Relaxed structures from a DFT study of O at the (20-21)[1-210] symmetric tilt grain boundary in hcp Ru

They can include metastable forms and reference structures, such as a clean host or a free molecule. Learned potentials proposed many of the starting structures, and made any amorphous part.

A bicrystal and its third vector (ORu132), relaxed in r2SCAN:
133
Lattice="8.1123 0 0 -4.0562 8.8405 0 0.0001 0.0001 25.1482" pbc="T T T"
Ru 1.35 1.647 0
Ru 4.054 1.644 0
Ru 6.759 1.644 0
Ru -1.354 8.219 0
Ru 1.35 8.22 0
Ru 4.055 8.219 0
Ru -1.353 4.109 1.175
Ru 1.35 4.11 1.175
Ru 4.054 4.109 1.175
Ru -2.706 6.349 1.33
Ru -0.002 6.349 1.331
Ru 2.702 6.349 1.331
Ru 4.055 0.001 2.203
Ru 6.758 0.001 2.203
Ru -2.706 8.839 2.204
Ru 0 2.245 2.369
Ru 2.701 2.245 2.369
Ru 5.406 2.246 2.37
Ru -0.003 4.711 3.386
Ru 2.703 4.711 3.386
Ru 5.406 4.714 3.385
Ru -1.354 6.995 3.521
Ru 1.35 6.994 3.522
Ru 4.055 6.995 3.521
Ru -0.002 0.612 4.481
Ru 2.703 0.612 4.481
Ru 5.406 0.61 4.481
Ru 1.35 2.862 4.666
Ru 4.054 2.863 4.665
Ru 6.759 2.863 4.665
Ru -1.353 5.349 5.612
Ru 1.35 5.345 5.618
Ru 4.053 5.349 5.612
Ru -2.706 7.612 5.811
Ru -0.002 7.608 5.809
Ru 2.702 7.608 5.809
Ru 1.35 1.23 6.732
Ru 4.058 1.228 6.724
Ru 6.755 1.228 6.724
Ru -0.007 3.487 6.922
Ru 2.707 3.487 6.922
Ru 5.406 3.484 6.901
Ru -2.706 5.977 7.871
Ru -0.004 5.976 7.87
Ru 2.705 5.976 7.871
Ru -1.352 8.231 8.059
Ru 1.35 8.221 8.054
Ru 4.053 8.231 8.059
Ru 0 1.848 9.025
Ru 2.7 1.848 9.025
Ru 5.406 1.833 9.014
Ru 1.35 4.136 9.142
Ru -1.359 4.127 9.164
Ru 4.059 4.127 9.164
Ru -1.359 6.608 10.158
Ru 1.35 6.61 10.162
Ru 4.06 6.608 10.158
Ru -2.706 8.834 10.348
Ru -0.002 8.83 10.354
Ru 2.703 8.829 10.354
Ru 1.35 2.426 11.158
Ru 4.073 2.472 11.227
Ru 6.739 2.471 11.227
Ru -0.101 4.761 11.307
Ru 2.801 4.762 11.306
Ru 5.406 4.734 11.369
Ru -0.014 0.606 12.574
Ru 2.715 0.606 12.574
Ru 5.407 0.6 12.574
O 1.35 4.014 12.574
Ru -2.706 7.184 12.574
Ru -0.008 7.157 12.574
Ru 2.709 7.157 12.574
Ru 5.407 4.736 13.78
Ru -0.099 4.762 13.842
Ru 2.802 4.762 13.842
Ru 4.074 2.472 13.921
Ru 6.74 2.472 13.92
Ru 1.351 2.426 13.99
Ru -2.705 8.835 14.8
Ru -0.002 8.83 14.794
Ru 2.703 8.83 14.794
Ru -1.359 6.609 14.99
Ru 1.351 6.611 14.987
Ru 4.06 6.609 14.99
Ru -1.358 4.128 15.984
Ru 1.351 4.137 16.007
Ru 4.06 4.128 15.984
Ru 0.001 1.848 16.123
Ru 2.701 1.848 16.123
Ru 5.407 1.834 16.134
Ru -1.352 8.231 17.089
Ru 1.351 8.222 17.094
Ru 4.054 8.231 17.089
Ru -2.705 5.977 17.277
Ru -0.004 5.976 17.278
Ru 2.705 5.976 17.278
Ru -0.006 3.488 18.226
Ru 2.708 3.488 18.226
Ru 5.407 3.485 18.247
Ru 1.351 1.23 18.416
Ru 4.059 1.229 18.424
Ru 6.755 1.229 18.424
Ru -2.705 7.613 19.337
Ru -0.001 7.609 19.339
Ru 2.703 7.609 19.339
Ru -1.352 5.349 19.536
Ru 1.351 5.345 19.53
Ru 4.054 5.349 19.536
Ru 1.351 2.863 20.482
Ru 4.055 2.863 20.484
Ru 6.759 2.863 20.484
Ru -0.002 0.613 20.667
Ru 2.703 0.613 20.667
Ru 5.407 0.611 20.667
Ru -1.354 6.996 21.627
Ru 1.351 6.994 21.627
Ru 4.055 6.996 21.627
Ru -0.002 4.712 21.762
Ru 2.704 4.712 21.762
Ru 5.407 4.715 21.763
Ru 0 2.246 22.779
Ru 2.701 2.246 22.779
Ru 5.407 2.246 22.779
Ru 1.351 0 22.944
Ru 4.055 0.002 22.945
Ru 6.759 0.002 22.945
Ru -2.705 6.349 23.818
Ru -0.001 6.35 23.817
Ru 2.703 6.35 23.817
Ru -1.353 4.11 23.974
Ru 1.351 4.11 23.973
Ru 4.054 4.11 23.974

A bicrystal and its third vector (ORu44), relaxed in r2SCAN:
45
Lattice="2.7041 0 -0.0001 -1.352 8.8405 0.0003 -0.0006 0.0007 25.3443" pbc="T T T"
Ru 1.352 1.649 0
Ru 1.352 8.23 0.001
Ru 1.351 4.121 1.172
Ru -0.001 6.359 1.332
Ru 1.351 0.01 2.207
Ru -0.001 2.256 2.367
Ru -0.002 4.725 3.388
Ru 1.351 7.008 3.523
Ru -0.002 0.624 4.485
Ru 1.35 2.873 4.66
Ru 1.35 5.358 5.616
Ru -0.002 7.619 5.814
Ru 1.35 1.237 6.724
Ru -0.002 3.493 6.906
Ru -0.002 5.994 7.869
Ru 1.35 8.244 8.07
Ru -0.002 1.847 9.025
Ru 1.35 4.158 9.142
Ru 1.351 6.627 10.161
Ru -0.002 8.818 10.415
Ru 1.351 2.417 11.159
Ru -0.001 4.792 11.281
Ru -0.001 0.598 12.673
O 1.351 3.824 12.672
Ru -0.001 7.171 12.673
Ru -0.001 4.791 14.064
Ru 1.351 2.416 14.186
Ru -0.001 8.816 14.93
Ru 1.351 6.625 15.184
Ru 1.351 4.156 16.203
Ru -0.001 1.845 16.319
Ru 1.352 8.242 17.275
Ru -0.001 5.991 17.476
Ru 0 3.49 18.439
Ru 1.352 1.235 18.621
Ru 0 7.617 19.531
Ru 1.352 5.355 19.729
Ru 1.352 2.871 20.685
Ru 0 0.621 20.86
Ru 1.351 7.005 21.822
Ru 0 4.722 21.957
Ru -0.001 2.253 22.977
Ru 1.351 0.008 23.139
Ru -0.001 6.358 24.014
Ru 1.351 4.119 24.172
